Relaxed structures: amorphous Si58La37Ti5 oxide

A learned potential made each cell by melting and quenching, and set its density. DFT then relaxed only the atoms.

A cell of the glass (La10O51Si16Ti2), relaxed in r2SCAN:
79
Lattice="10.4993 0 0 0 10.4993 0 0 0 10.4993" pbc="T T T"
O 3.281 2.05 0.051
O 0.473 1.562 0.167
La 0.618 9.408 0.298
La 1.78 5.777 0.402
O 5.986 7.991 0.626
O 4.162 4.519 0.737
O 8.38 6.964 0.655
Si 0.397 2.08 1.732
La 4.613 9.508 1.708
Ti 3.444 2.689 1.782
O 9.432 2.743 1.834
O 1.62 3.086 2.039
O 3.267 6.907 2.039
O 0.759 7.492 2.017
O 9.919 5.31 2.123
O 6.521 0.539 2.161
O 7.374 4.329 2.255
Ti 9.23 7.093 2.256
O 9.297 9.154 2.262
La 5.601 5.83 2.497
O 0.405 0.652 2.583
Si 8.905 4.122 2.605
O 3.554 1.156 2.671
Si 2.113 7.543 2.979
O 4.488 3.654 3.116
O 2.436 9.1 3.238
Si 9.702 10.255 3.346
O 8.106 6.836 3.564
O 5.221 8.125 3.615
Si 6.958 0.792 3.668
O 8.579 0.812 3.795
O 9.209 3.87 4.204
O 1.846 6.572 4.264
O 6.38 2.146 4.401
Si 5.231 3.355 4.529
O 10.319 9.584 4.704
O 6.496 10.133 4.747
La 2.298 0.362 4.806
O 0.814 2.151 4.922
O 5.926 4.771 4.89
Si 5.462 8.822 5.046
Si 10.244 3.263 5.318
O 4.216 2.708 5.637
Si 1.202 6.125 5.689
O 4.221 9.647 5.75
O 0.649 4.589 5.776
La 7.618 6.161 5.902
O 10.382 7.124 5.858
O 6.116 7.843 6.132
Si 10.429 8.755 6.139
O 9.267 2.756 6.518
O 1.357 9.219 6.677
La 5.765 1.066 6.82
O 2.297 6.197 6.852
O 9.113 8.943 7.065
La 2.765 3.546 7.466
O 8.237 4.87 7.64
Si 8.462 3.312 7.834
O 3.831 1.081 8.078
O 1.178 1.915 8.063
La 3.009 8.118 8.097
O 7.134 2.437 8.155
O 7.055 10.224 8.202
Si 8.214 9.147 8.422
O 4.646 4.035 8.601
O 7.538 7.704 8.822
O 9.349 2.829 9.165
Si 0.475 2.58 9.311
O 1.212 3.997 9.546
O 3.725 6.341 9.462
O 1.296 7.691 9.608
Si 3.816 0.795 9.668
O 9.071 9.792 9.654
Si 4.729 5.091 9.79
O 6.26 5.665 10.095
O 2.98 9.926 10.072
O 5.322 0.518 10.23
La 7.493 1.153 10.226
Si 7.023 7.113 10.263

A cell of the glass (La10O51Si17Ti), relaxed in r2SCAN:
79
Lattice="10.5219 0 0 0 10.5219 0 0 0 10.5219" pbc="T T T"
Si 3.702 8.067 0.041
O 1.304 2.579 0.065
Si 1.128 4.188 0.071
O 8.002 0.999 0.195
Si 6.755 10.454 0.188
O 7.149 9.038 0.843
Si 5.649 5.869 0.915
O 4.871 7.302 0.95
O 2.417 8.09 1.044
O 5.618 0.716 1.112
O 10.493 9.088 1.077
O 1.962 0.24 1.249
O 7.16 5.843 1.439
O 0.514 4.601 1.58
La 8.908 7.444 1.629
Si 1.471 9.253 1.685
O 4.838 4.762 1.848
La 6.806 2.553 1.968
O 10.172 1.171 2.908
O 3.179 3.089 2.907
O 7.573 0.506 2.983
Si 0.855 5.318 2.994
La 5.819 9.371 2.953
Si 3.773 4.544 3.087
O 0.199 6.775 3.088
O 2.488 5.58 3.194
O 1.559 9.337 3.303
O 4.07 0.375 3.561
La 1.84 1.307 3.633
O 7.863 7.923 3.65
Si 8.811 1.204 3.775
O 8.337 2.785 3.864
O 4.559 7.611 3.917
O 5.766 2.311 4.211
O 0.341 4.472 4.336
O 4.688 4.986 4.436
Si 4.827 1.123 4.808
La 2.096 7.76 4.866
Si 4.977 6.527 5.014
Si 7.978 7.321 5.131
O 8.961 0.461 5.228
O 9.066 6.135 5.388
O 6.574 6.484 5.415
O 3.649 1.976 5.594
La 6.939 3.794 5.593
O 5.474 10.422 5.641
Si 10.414 5.231 5.748
O 8.108 8.553 6.182
O 1.139 6.073 6.284
O 4.103 6.884 6.308
Si 9.018 9.907 6.434
O 1.499 1.023 6.463
O 0.039 9.347 6.474
O 2.544 9.174 6.718
O 9.816 4.189 6.872
Si 2.842 1.855 7.009
O 7.052 2.122 7.055
Si 1.3 10.082 7.236
O 5.507 4.417 7.525
O 2.46 3.226 7.678
La 4.699 9.269 7.685
O 8.674 0.022 7.865
O 3.698 0.915 8.022
La 3.191 5.373 8.046
Ti 7.575 1.446 8.546
Si 9.397 4.025 8.467
O 7.926 4.762 8.567
O 1.151 10.318 8.802
O 9.216 2.474 8.856
Si 6.357 4.299 8.89
O 6.338 0.012 9.128
O 3.61 7.435 9.094
O 10.456 4.678 9.514
O 6.398 2.862 9.646
O 5.6 5.36 9.887
O 2.477 4.934 10.234
O 4.126 9.586 10.221
La 3.509 1.3 10.331
La 10.354 0.753 10.448

A cell of the glass (La10O51Si16Ti2), relaxed in r2SCAN:
79
Lattice="10.4993 0 0 0 10.4993 0 0 0 10.4993" pbc="T T T"
Si 5.757 5.881 0.058
O 8.992 9.135 0.438
O 3.042 0.997 0.505
La 0.832 10.304 0.733
Si 0.933 4.376 0.831
La 4.483 9.502 1.073
O 8.901 6.697 1.194
O 2.205 8.552 1.335
O 1.704 3.097 1.392
O 6.237 0.759 1.451
O 9.36 1.272 1.517
O 6.258 5.851 1.601
Si 8.598 8.208 1.707
Ti 3.081 1.85 2.229
O 0.589 5.241 2.182
O 7.05 8.288 2.232
O 4.666 2.678 2.273
Si 6.088 1.913 2.594
O 7.255 3.015 2.562
La 8.546 4.837 2.725
O 4.632 7.625 2.683
Si 6.109 7.023 2.781
O 9.612 8.584 2.922
O 3.462 0.231 2.985
Si 9.845 1.491 3.041
O 0.751 0.66 3.094
La 2.351 7.143 3.081
O 10.082 3.068 3.447
O 2.956 4.977 3.556
Ti 1.409 3.94 3.778
O 5.92 1.214 4.067
O 2.459 2.435 4.063
O 6.775 6.304 4.06
O 8.818 0.849 4.154
Si 9.946 8.163 4.48
O 9.485 6.628 4.739
O 1.017 8.505 4.662
La 2.213 0.236 5.024
O 4.989 9.437 5.263
Si 5.638 0.474 5.463
O 1.364 4.435 5.455
O 4.087 6.864 5.506
O 8.988 9.066 5.491
Si 8.653 0.177 5.604
La 3.631 4.579 5.808
O 7.125 0.302 6.156
Si 4.448 8.229 6.245
O 4.511 1.231 6.337
La 7.751 6.363 6.365
O 9.719 0.872 6.61
O 3.073 8.832 6.925
O 6.517 4.46 7.113
O 1.727 0.988 7.387
O 5.64 7.961 7.355
Si 0.212 1.329 7.849
O 0.204 2.967 8.05
O 9.442 5.346 8.101
O 3.291 4.207 8.256
O 7.921 7.76 8.351
Si 6.703 3.739 8.549
Si 2.629 8.439 8.497
O 3.058 6.844 8.579
La 3.78 1.416 8.67
O 8.233 3.1 8.792
Si 9.657 3.916 8.812
Si 6.455 8.337 8.762
O 1.067 8.548 8.859
O 5.826 2.47 8.986
O 10.179 0.71 9.235
Si 3.076 5.391 9.316
O 3.528 9.467 9.34
O 6.353 9.838 9.284
La 9.891 7.157 9.552
O 6.714 4.927 9.696
O 5.834 7.42 10.001
La 7.865 0.916 10.229
O 1.689 5.325 10.209
O 10.034 4.113 10.439
O 4.224 5.408 10.474

A cell of the glass (La12O54Si17Ti), relaxed in r2SCAN:
84
Lattice="10.7751 0 0 0 10.7751 0 0 0 10.7751" pbc="T T T"
O 3.649 9.81 0.164
La 10.108 7.676 0.254
O 9.347 1.146 0.35
Si 2.605 5.767 0.378
Si 5.191 9.362 0.518
O 0.439 9.993 0.535
O 1.913 1.907 0.573
O 6.721 6.16 0.586
Si 0.978 3.197 0.822
O 8.687 9.464 0.825
O 4.131 5.802 0.944
O 1.733 7.043 0.892
La 4.33 1.648 1.038
O 5.944 10.711 0.979
O 1.919 4.506 1.23
Si 9.793 10.6 1.165
La 8.246 4.242 1.366
Si 5.456 6.541 1.512
O 9.791 5.909 1.608
O 5.107 8.136 1.585
O 10.597 3.243 1.953
O 6.281 3.028 2.188
La 2.23 9.174 2.152
O 10.718 8.199 2.833
O 10.122 10.765 2.795
O 3.424 0.177 2.967
O 5.786 6.031 3.005
La 0.613 5.864 3.153
O 4.103 2.537 3.395
Si 5.743 2.722 3.693
O 2.752 7.481 3.702
O 8.724 4.323 3.842
Si 10.145 9.377 3.834
O 1.6 1.855 3.903
Si 3.098 1.369 4.014
La 10.27 2.238 4.168
O 6.38 1.459 4.399
O 8.676 9.279 4.396
Si 5.72 5.621 4.55
O 5.131 8.66 4.606
O 5.705 4.019 4.697
Si 3.826 7.798 4.888
O 0.637 9.595 4.871
Si 8.405 5.058 5.238
O 0.65 4.269 5.304
O 7.1 6.039 5.305
O 4.404 6.23 5.301
La 6.772 10.133 5.35
O 3.479 1.113 5.558
O 9.641 6.037 5.648
O 8.947 1.38 5.976
O 3.034 8.43 6.168
O 8.314 3.961 6.447
Si 0.197 5.396 6.37
O 1.306 6.574 6.455
Ti 1.054 8.553 6.484
O 10.029 8.441 6.779
Si 8.495 2.455 7.037
Si 3.908 1.151 7.108
O 5.058 0.034 7.341
O 4.503 2.656 7.46
O 7.505 9.24 7.539
La 3.564 5.25 7.571
O 7.119 2.103 7.842
O 10.737 4.89 7.9
Si 9.029 8.886 7.945
O 2.702 0.875 8.137
O 4.718 7 8.131
O 1.424 9.24 8.099
O 9.636 2.556 8.244
La 3.825 9.11 8.393
Si 5.797 2.878 8.477
O 5.811 4.477 8.521
O 9.551 10.204 8.774
Si 10.002 3.976 9.026
La 6.813 6.594 8.999
O 8.944 7.626 9.001
La 0.703 0.654 9.33
O 2.576 5.499 9.588
La 7.45 0.115 9.798
O 8.756 4.656 9.753
O 5.651 2.092 9.876
O 5.921 8.879 9.924
O 0.346 3.444 10.086

A cell of the glass (La10O51Si17Ti), relaxed in r2SCAN:
79
Lattice="10.5219 0 0 0 10.5219 0 0 0 10.5219" pbc="T T T"
O 0.873 3.21 0.193
O 3.202 4.412 0.158
O 9.196 7.817 0.307
Si 7.149 4.388 0.438
La 1.815 0.63 0.468
O 1.061 5.954 0.526
O 5.961 0.791 0.558
O 6.473 5.833 0.625
La 8.071 9.849 0.663
Si 1.66 4.449 0.816
O 1.446 8.803 0.991
O 9.92 0.863 1.139
La 4.598 6.405 1.744
O 7.387 3.643 1.895
O 3.62 0.318 2.022
O 1.932 4.472 2.427
La 10.061 7.128 2.439
Si 10.26 1.55 2.557
La 5.554 1.852 2.618
O 4.539 4.076 2.596
O 1.333 1.601 2.716
O 8.72 8.948 2.814
O 7.409 0.56 2.881
O 9.708 3.038 2.881
O 4.239 8.358 2.9
Si 8.399 3.941 3.16
Si 3.65 9.79 3.237
O 8.742 5.467 3.283
Si 3.186 4.216 3.463
Si 8.433 10.206 3.797
O 9.815 0.639 3.882
O 3.369 5.752 4.104
O 2.248 9.802 4.13
O 4.6 0.138 4.318
O 7.56 3.258 4.382
O 0.517 7.81 4.422
O 3.026 3.078 4.548
La 1.452 1.579 5.169
Si 1.555 8.712 5.159
O 7.993 9.848 5.262
Si 3.013 6.257 5.606
O 6.045 1.678 5.655
Si 4.967 0.483 5.847
O 2.816 7.854 5.77
Si 7.131 2.897 5.904
O 1.646 5.5 5.997
O 6.32 4.203 6.413
O 1.047 9.708 6.389
O 4.295 6.005 6.56
O 3.661 1.09 6.699
O 5.48 9.772 6.716
O 0.765 3.096 6.83
O 8.26 2.354 6.886
Si 0.957 4.667 7.199
Si 5.469 5.179 7.351
La 7.758 10.388 7.388
O 10.106 5.176 7.841
O 9.484 8.824 7.821
Si 0.439 9.459 7.951
O 6.334 6.314 8.054
Si 3.912 1.1 8.35
O 4.652 4.274 8.407
O 2.077 4.743 8.405
O 5.507 1.443 8.511
La 4.853 8.273 8.477
O 0.391 0.372 8.705
O 1.369 8.301 8.66
La 9.756 2.825 8.903
La 8.561 6.796 8.955
O 3.064 2.318 9.052
Si 3.269 3.951 9.118
O 3.491 10.29 9.097
O 6.893 8.898 9.161
O 7.924 1.354 9.491
Si 6.393 1.73 9.866
O 8.471 4.488 10.056
O 6.14 3.27 10.306
O 3.564 7.328 10.32
Ti 1.768 7.587 10.315

A cell of the glass (La10O51Si16Ti2), relaxed in r2SCAN:
79
Lattice="10.4993 0 0 0 10.4993 0 0 0 10.4993" pbc="T T T"
O 1.577 5.112 0.143
O 0.333 1.476 0.169
O 5.727 8.646 0.223
La 2.243 0.216 0.343
O 9.033 9.573 0.401
Si 5.502 1.977 0.515
O 5.766 3.598 0.538
O 8.803 2.871 0.747
Si 10.166 2.31 1.38
Si 0.918 5 1.639
Si 4.886 8.468 1.617
O 3.734 9.577 1.644
O 9.931 5.669 1.694
O 4.149 7.025 1.76
O 0.746 3.415 1.938
O 5.478 1.522 2.085
O 7.421 5.287 2.22
O 9.878 1.263 2.649
O 1.907 5.794 2.623
La 8.163 9.302 2.571
O 5.865 8.866 2.849
O 1.897 0.425 2.898
Si 8.824 5.597 2.983
Si 3.435 6.237 2.991
La 5.995 3.661 3.372
O 4.279 4.966 3.394
Si 0.439 0.324 3.522
La 4.213 0.172 3.747
O 8.817 7.08 3.66
O 10.287 9.358 3.712
O 9.201 4.368 3.951
O 3.316 7.277 4.261
O 7.758 0.478 4.476
O 4.143 2.35 4.693
O 0.385 0.969 5.031
La 9.152 2.694 5.546
O 6.954 3.906 5.598
La 9.931 7.806 5.661
O 1.946 3.544 5.822
Si 3.822 7.077 5.798
O 5.441 7.079 5.812
O 5.456 10.358 5.819
Si 7.077 10.396 5.811
O 7.52 8.752 5.928
Si 3.238 2.527 6.005
O 0.753 6.019 5.992
O 2.581 1.02 6.335
O 3.369 5.63 6.425
Si 1.002 0.578 6.518
Si 1.849 5.009 6.536
Si 6.676 7.564 6.708
O 3.253 8.264 6.675
O 7.678 6.277 6.825
O 0.981 9.478 6.787
Si 7.361 4.598 7.006
O 7.489 0.763 7.126
O 4.062 2.818 7.369
O 0.053 1.429 7.476
O 8.75 3.899 7.48
La 5.068 0.727 8.087
O 1.619 4.697 8.143
O 6.331 4.39 8.219
O 6.193 8.153 8.157
Ti 2.21 8.684 8.207
O 9.085 9.06 8.197
O 3.33 9.873 8.875
O 2.453 6.946 8.95
La 8.895 0.902 9.189
La 4.234 4.431 9.194
Si 1.257 5.887 9.237
O 10.285 6.485 9.212
Ti 9.58 8.297 9.647
O 0.92 9.047 9.568
Si 6.328 7.546 9.692
O 5.561 6.17 9.896
O 6.544 1.228 9.982
O 7.883 7.247 10.05
O 4.054 1.843 10.216
La 7.756 4.811 10.373
